Relaxed crystal structures

Fe3O4 (P41), relaxed in r2SCAN+U:
{"group": "P4_1", "cell": {"a": 5.963, "c": 8.455}, "sites": [["Fe", "4a", 0.0044, 0.2576, 0], ["Fe", "4a", 0.2417, 0.2483, 0.3782], ["Fe", "4a", 0.2547, 0.4952, 0.7563], ["O", "4a", 0.0067, 0.2344, 0.7627], ["O", "4a", 0.017, 0.7516, 0.7441], ["O", "4a", 0.2371, 0.495, 0.0072], ["O", "4a", 0.2447, 0.515, 0.4989]]}

Fe5O6 (P-1), relaxed in r2SCAN+U:
{"group": "P-1", "cell": {"a": 5.222, "b": 5.24, "c": 5.244, "alpha": 70.35, "beta": 60.82, "gamma": 78.55}, "sites": [["Fe", "1a", 0, 0, 0], ["Fe", "2i", 0.309, 0.0154, 0.3443], ["Fe", "2i", 0.3443, 0.5001, 0.8261], ["O", "2i", 0.0122, 0.2502, 0.2076], ["O", "2i", 0.3646, 0.7389, 0.0494], ["O", "2i", 0.3821, 0.2546, 0.5788]]}

Fe4O5 (Cmcm), relaxed in r2SCANh:
{"group": "Cmcm", "cell": {"a": 2.848, "b": 9.825, "c": 12.542}, "sites": [["Fe", "4a", 0, 0, 0], ["Fe", "8f", 0, 0.2585, 0.1192], ["Fe", "4c", 0, 0.4951, 0.25], ["O", "4c", 0, 0.1524, 0.25], ["O", "8f", 0, 0.359, 0.5445], ["O", "8f", 0, 0.0916, 0.6443]]}

Fe5O6 (Cmc21), relaxed in r2SCAN+U:
{"group": "Cmc2_1", "cell": {"a": 2.925, "b": 10.059, "c": 15.271}, "sites": [["Fe", "4a", 0, 0.1022, 0], ["Fe", "4a", 0, 0.1112, 0.2157], ["Fe", "4a", 0, 0.1392, 0.6039], ["Fe", "4a", 0, 0.36, 0.9021], ["Fe", "4a", 0, 0.3741, 0.3068], ["O", "4a", 0, 0.0197, 0.3529], ["O", "4a", 0, 0.2102, 0.1084], ["O", "4a", 0, 0.2784, 0.427], ["O", "4a", 0, 0.2781, 0.7733], ["O", "4a", 0, 0.4519, 0.0134], ["O", "4a", 0, 0.4746, 0.1922]]}

Fe5O6 (P21/c), relaxed in r2SCAN+U:
{"group": "P2_1/c", "cell": {"a": 5.166, "b": 15.279, "c": 5.927, "beta": 106.78}, "sites": [["Fe", "4e", 0.2664, 0.0466, 0.0692], ["Fe", "4e", 0.2647, 0.048, 0.5652], ["Fe", "4e", 0.792, 0.1446, 0.2035], ["Fe", "4e", 0.7828, 0.1391, 0.6957], ["Fe", "4e", 0.2821, 0.2586, 0.3227], ["O", "4e", 0.5803, 0.2495, 0.1463], ["O", "4e", 0.5617, 0.0742, 0.3701], ["O", "4e", 0.5522, 0.0798, 0.91], ["O", "4e", 1.0116, -0.0069, 0.2354], ["O", "4e", 0.0761, 0.1621, 0.5077], ["O", "4e", 0.077, 0.1599, 0.0374]]}

Fe6O7 (P21/c), relaxed in r2SCAN+U:
{"group": "P2_1/c", "cell": {"a": 5.214, "b": 17.875, "c": 5.937, "beta": 106.35}, "sites": [["Fe", "4e", -0.0106, 0.0012, 0.7485], ["Fe", "4e", 0.5331, 0.0764, 0.8911], ["Fe", "4e", 0.544, 0.078, 0.3858], ["Fe", "4e", 0.0587, 0.1606, 0.0248], ["Fe", "4e", 0.0536, 0.1567, 0.515], ["Fe", "4e", 0.553, 0.2594, 0.1461], ["O", "4e", 0.8397, 0.2491, 0.968], ["O", "4e", 0.8299, 0.1035, 0.1912], ["O", "4e", 0.8142, 0.1071, 0.727], ["O", "4e", 0.3402, 0.175, 0.3278], ["O", "4e", 0.3346, 0.1715, 0.8505], ["O", "4e", 0.2912, 0.0314, 0.0687], ["O", "4e", 0.2846, 0.0343, 0.5841]]}

Fe4O5 (P21), relaxed in r2SCAN+U:
{"group": "P2_1", "cell": {"a": 5.138, "b": 12.594, "c": 5.866, "beta": 106.77}, "sites": [["Fe", "2a", 0.002, -0.0014, 0.7489], ["Fe", "2a", 0.0073, 0, 0.2478], ["Fe", "2a", 0.5292, 0.1196, 0.8812], ["Fe", "2a", 0.4733, 0.8798, 0.6138], ["Fe", "2a", 0.523, 0.1166, 0.3773], ["Fe", "2a", 0.4893, 0.8889, 0.1193], ["Fe", "2a", 1.0099, 0.2536, 1.0035], ["Fe", "2a", 1.032, 0.2279, 0.5078], ["O", "2a", 0.3279, 0.254, 0.8337], ["O", "2a", 0.3223, 0.2522, 0.3324], ["O", "2a", 0.2944, 0.0422, 0.0521], ["O", "2a", 0.2746, 0.051, 0.5847], ["O", "2a", 0.7102, 0.9575, 0.4349], ["O", "2a", 0.7219, 0.9491, 0.9168], ["O", "2a", 0.8209, 0.1412, 0.1879], ["O", "2a", 0.8231, 0.1405, 0.7185], ["O", "2a", 0.2054, 0.8596, 0.2919], ["O", "2a", 0.2006, 0.8589, 0.798]]}

Fe5O6 (P21), relaxed in r2SCAN+U:
{"group": "P2_1", "cell": {"a": 5.175, "b": 15.3, "c": 5.906, "beta": 106.38}, "sites": [["Fe", "2a", 0.2049, 0.0001, 0.2963], ["Fe", "2a", 0.2129, 0, 0.7986], ["Fe", "2a", 0.213, 0.2152, 0.3028], ["Fe", "2a", 0.2239, 0.2145, 0.8107], ["Fe", "2a", 0.2557, 0.8086, 0.5603], ["Fe", "2a", 0.2574, 0.8089, 0.0618], ["Fe", "2a", 0.2717, 0.6032, 0.8221], ["Fe", "2a", 0.2748, 0.401, 0.5714], ["Fe", "2a", 0.2748, 0.4026, 0.0733], ["Fe", "2a", 0.2801, 0.6134, 0.3212], ["O", "2a", 0.0079, 0.3555, 0.272], ["O", "2a", 0.0242, 0.346, 0.7426], ["O", "2a", 0.0677, 0.6942, 0.9989], ["O", "2a", 0.0763, 0.5137, 0.0092], ["O", "2a", 0.0757, 0.6925, 0.5296], ["O", "2a", 0.0853, 0.513, 0.5395], ["O", "2a", 0.4104, 0.1068, 0.3506], ["O", "2a", 0.4306, 0.932, 0.584], ["O", "2a", 0.4323, 0.1063, 0.8518], ["O", "2a", 0.4339, 0.9318, 0.1242], ["O", "2a", 0.4542, 0.2799, 0.1355], ["O", "2a", 0.4568, 0.2756, 0.5976]]}
